Relaxed surfaces of LaTeAsYb (P4/mmm)

Miller indices refer to the conventional cell with roughly a = 4.4 Å, c = 6.4 Å. A slab's termination, or an adsorbate's site, needn't be the most stable one. Unless it was free, the lattice is the bulk crystal's, which may come from another functional.

A (001) slab (3 As, 3 La, 3 Te and 3 Yb atoms), relaxed in r2SCAN+rVV10 with the first 4 atoms held:
12
Lattice="4.3597 0 0 0 4.3597 0 0 0 31.3651" pbc="T T F"
La 0 0 14.11
As 2.18 2.18 14.11
Te 0 0 17.255
Yb 2.18 2.18 17.255
La 0 0 7.847
As 2.18 2.18 7.958
Te 0 0 10.954
Yb 2.18 2.18 11.019
As 2.18 2.18 20.317
La 0 0 20.415
Yb 2.18 2.18 23.201
Te 0 0 23.712

A (110) slab (5 As, 5 La, 5 Te and 5 Yb atoms), relaxed in r2SCAN+rVV10:
20
Lattice="6.1655 0 0 0 6.29 0 0 0 27.971" pbc="T T F"
Te 0 3.145 7.606
As 3.083 0 7.872
Yb 3.083 3.145 7.878
La 0 0 7.966
Yb 0 3.145 10.848
As 0 0 10.902
La 3.083 0 10.911
Te 3.083 3.145 10.919
La 0 0 13.985
As 3.083 0 13.985
Te 0 3.145 13.985
Yb 3.083 3.145 13.985
As 0 0 17.069
La 3.083 0 17.06
Yb 0 3.145 17.123
Te 3.083 3.145 17.052
La 0 0 20.005
As 3.083 0 20.099
Yb 3.083 3.145 20.093
Te 0 3.145 20.365

A (111) slab (6 As, 6 La, 6 Te and 6 Yb atoms), relaxed in r2SCAN+rVV10 with the first 8 atoms held:
24
Lattice="6.1655 0 0 3.0827 7.0048 0 0 0 30.8649" pbc="T T F"
Yb 3.083 0.111 13.356
Te 6.165 0.111 13.356
As 3.083 2.935 14.74
La 6.165 2.935 14.74
Yb 3.083 5.759 16.125
Te 6.165 5.759 16.125
La 3.083 1.578 17.509
As 6.165 1.578 17.509
Te 6.165 2.816 7.598
Yb 3.083 3.231 8.029
La 6.165 5.494 9.346
As 3.083 5.7 9.314
Te 3.083 1.444 10.509
Yb 6.165 1.429 10.453
La 3.083 4.269 12.029
As 6.165 4.284 11.991
Te 3.083 4.426 18.846
Yb 6.165 4.325 18.895
La 6.165 0.237 20.321
As 3.083 0.258 20.335
Yb 3.083 3.124 21.562
Te 6.165 3.022 21.797
As 3.083 5.667 22.881
La 6.165 5.879 22.888

A (111) slab (12 As, 12 La, 12 Te and 12 Yb atoms), relaxed in r2SCAN+rVV10:
48
Lattice="6.1655 0 0 0 14.0097 0 0 0 32.249" pbc="T T F"
Te 0 2.919 7.567
Yb 3.083 3.31 8.023
As 3.083 5.769 9.349
La 3.083 12.578 9.333
As 0 12.791 9.336
La 0 5.561 9.381
Yb 0 1.46 10.407
Te 0 8.502 10.441
Te 3.083 1.46 10.483
Yb 3.083 8.372 10.705
As 3.083 11.249 11.909
La 0 11.288 11.92
As 0 4.3 12.006
La 3.083 4.264 12.039
Te 0 0.139 13.294
Yb 0 7.166 13.34
Yb 3.083 0.165 13.359
Te 3.083 7.086 13.433
La 0 2.921 14.745
As 3.083 2.909 14.741
As 0 9.946 14.728
La 3.083 9.938 14.757
Te 0 5.755 16.133
Yb 0 12.773 16.05
Te 3.083 12.768 16.116
Yb 3.083 5.75 16.199
As 0 1.604 17.508
La 3.083 1.592 17.504
La 0 8.584 17.492
As 3.083 8.577 17.521
Te 0 11.436 18.816
Yb 0 4.348 18.89
Yb 3.083 11.356 18.909
Te 3.083 4.374 18.955
La 0 0.249 20.21
As 3.083 0.212 20.244
La 3.083 7.235 20.329
As 0 7.274 20.34
Yb 0 10.15 21.544
Te 0 3.053 21.766
Yb 3.083 3.053 21.842
Te 3.083 10.021 21.808
As 3.083 5.731 22.914
La 0 5.945 22.916
As 0 12.753 22.9
La 3.083 12.961 22.868
Yb 0 1.203 24.226
Te 3.083 1.594 24.682

A (113) slab (14 As, 14 La, 14 Te and 14 Yb atoms), relaxed in r2SCAN+rVV10:
56
Lattice="6.1655 0 0 0 22.3691 0 0 0 27.7758" pbc="T T F"
Te 0 1.683 7.602
Yb 3.083 1.783 8.152
La 3.083 5.992 8.756
As 0 6.152 8.852
La 0 17.053 8.858
As 3.083 17.215 8.918
Te 0 10.513 9.344
Te 3.083 21.456 9.382
Yb 0 21.859 9.777
Yb 3.083 10.58 9.925
La 0 3.561 10.299
As 3.083 3.581 10.395
La 3.083 14.779 10.525
As 0 14.851 10.647
Yb 0 7.928 11.173
Te 3.083 7.859 11.232
Te 0 19.077 11.218
Yb 3.083 19.015 11.251
La 3.083 0.902 12.123
La 0 12.152 12.14
As 0 1.025 12.192
As 3.083 12.225 12.238
Te 0 5.326 12.975
Yb 3.083 5.305 12.996
Yb 0 16.522 13.12
Te 3.083 16.508 13.107
As 0 9.624 13.888
La 3.083 9.624 13.888
La 0 20.808 13.888
As 3.083 20.808 13.888
Yb 0 2.726 14.656
Te 3.083 2.74 14.669
Te 0 13.921 14.801
Yb 3.083 13.943 14.78
As 3.083 7.023 15.538
La 0 7.095 15.636
As 0 18.223 15.584
La 3.083 18.345 15.653
Yb 3.083 0.233 16.524
Te 3.083 11.389 16.544
Te 0 0.171 16.557
Yb 0 11.32 16.603
As 0 4.397 17.129
La 3.083 4.468 17.25
As 3.083 15.667 17.381
La 0 15.687 17.477
Yb 3.083 8.668 17.851
Yb 0 19.758 17.999
Te 0 8.735 18.432
Te 3.083 20.161 18.394
As 3.083 2.033 18.858
La 0 2.194 18.918
As 0 13.096 18.924
La 3.083 13.256 19.02
Yb 3.083 17.464 19.624
Te 0 17.565 20.173

A (103) slab (14 As, 14 La, 14 Te and 14 Yb atoms), relaxed in r2SCAN+rVV10:
56
Lattice="8.7193 0 0 0 14.5129 0 0 0 28.8666" pbc="T T F"
La 0.027 6.173 8.011
Yb 2.162 13.74 8.327
Te 8.693 11.808 8.578
Te 4.411 11.896 8.569
As 2.079 4.613 8.999
As 6.646 4.663 8.983
La 4.407 2.822 9.725
La 8.674 2.668 9.895
Yb 2.238 10.21 10.003
Yb 6.493 10.202 10.002
Te 4.363 8.017 10.428
Te 0.005 8.062 10.494
As 2.214 0.784 10.656
As 6.49 0.886 10.862
Yb 2.198 6.103 11.603
Yb 6.525 6.112 11.609
La 4.408 13.331 11.559
La 8.658 13.302 11.554
Te 4.349 4.112 12.548
Te 0.01 4.13 12.626
As 2.165 11.396 12.601
As 6.544 11.376 12.61
La 4.348 9.32 13.415
Yb 2.181 2.144 13.539
La 0.007 9.359 13.481
Yb 6.532 2.149 13.55
Te 4.356 0.16 14.444
Te 8.716 0.16 14.423
As 2.178 7.418 14.441
As 6.537 7.415 14.426
Yb 2.172 12.684 15.316
Yb 6.541 12.689 15.327
La 4.367 5.475 15.385
La 8.707 5.514 15.452
Te 4.369 10.703 16.24
As 6.525 3.438 16.266
As 2.184 3.458 16.257
Te 8.708 10.722 16.318
La 0.048 1.502 17.307
La 4.298 1.531 17.313
Yb 2.165 8.721 17.258
Yb 6.557 8.73 17.264
As 2.13 13.947 18.004
As 6.574 14.049 18.211
Te 0.003 6.817 18.439
Te 4.365 6.771 18.372
Yb 2.133 4.632 18.864
Yb 6.597 4.624 18.864
La 4.314 12.165 18.971
La 0.047 12.011 19.142
As 2.287 10.17 19.884
As 6.439 10.22 19.867
Te 0.051 2.937 20.298
Te 4.333 3.026 20.288
Yb 6.522 1.093 20.539
La 4.387 8.661 20.856

A (100) slab (8 As, 8 La, 8 Te and 8 Yb atoms), relaxed in r2SCAN+rVV10:
32
Lattice="6.29 0 0 0 8.7193 0 0 0 33.0787" pbc="T T F"
Te 3.145 0 7.635
La 0 0 8.138
Yb 3.145 2.036 10.003
As 0 2.11 10.031
As 0 6.61 10.031
Yb 3.145 6.684 10.003
Te 3.145 4.36 12.045
La 0 4.36 12.108
La 0 0 12.277
Te 3.145 0 12.255
As 0 2.218 14.361
Yb 3.145 2.231 14.361
As 0 6.501 14.361
Yb 3.145 6.489 14.361
La 0 0 16.546
Te 3.145 0 16.507
La 0 4.36 16.533
Te 3.145 4.36 16.571
As 0 2.142 18.718
Yb 3.145 2.129 18.718
As 0 6.578 18.718
Yb 3.145 6.59 18.718
La 0 4.36 20.802
Te 3.145 4.36 20.823
La 0 0 20.971
Te 3.145 0 21.034
As 0 2.25 23.048
As 0 6.469 23.048
Yb 3.145 2.324 23.075
Yb 3.145 6.395 23.075
La 0 4.36 24.94
Te 3.145 4.36 25.443

A (103) slab (14 As, 14 La, 14 Te and 14 Yb atoms), relaxed in r2SCAN+rVV10:
56
Lattice="8.7193 0 0 0 14.5129 0 0 0 28.8666" pbc="T T F"
Te 0.013 5.146 7.708
As 2.176 12.254 8.178
La 0.182 10.382 8.817
La 4.218 10.439 8.852
Yb 1.979 3.372 9.134
Yb 6.729 3.415 9.143
Te 4.384 1.447 9.437
Te 8.676 1.191 9.565
As 6.512 8.74 9.874
As 2.22 8.653 9.952
La 8.703 6.639 10.536
Yb 2.217 13.871 10.525
La 4.393 6.708 10.724
Yb 6.478 14.169 10.98
Te 8.655 11.985 11.519
As 2.19 4.746 11.642
Te 4.407 11.982 11.575
As 6.535 4.745 11.666
La 0.03 2.672 12.533
La 4.329 2.721 12.511
Yb 2.157 10.03 12.599
Yb 6.556 10.012 12.589
As 2.188 0.752 13.459
Te 0.005 8.006 13.485
Te 4.353 8.031 13.516
As 6.53 0.809 13.577
Yb 2.18 6.052 14.434
Yb 6.54 6.055 14.433
La 8.716 13.302 14.411
La 4.356 13.319 14.455
As 2.17 11.298 15.289
Te 4.365 4.102 15.382
Te 8.713 4.076 15.35
As 6.548 11.356 15.408
Yb 2.197 2.096 16.278
Yb 6.517 2.077 16.268
La 4.39 9.436 16.334
La 8.689 9.386 16.355
As 2.175 7.362 17.201
As 6.55 7.361 17.224
Te 0.048 0.125 17.291
Te 4.295 0.122 17.348
Yb 2.118 12.451 17.887
La 0.034 5.4 18.143
La 4.344 5.468 18.33
Yb 6.576 12.749 18.342
As 6.58 3.454 18.915
As 2.152 3.368 18.993
Te 4.316 10.916 19.302
Te 0.024 10.661 19.429
Yb 2.369 8.692 19.723
Yb 6.338 8.736 19.733
La 8.578 1.668 20.015
La 4.542 1.725 20.05
As 6.535 14.366 20.689
Te 4.373 6.961 21.158
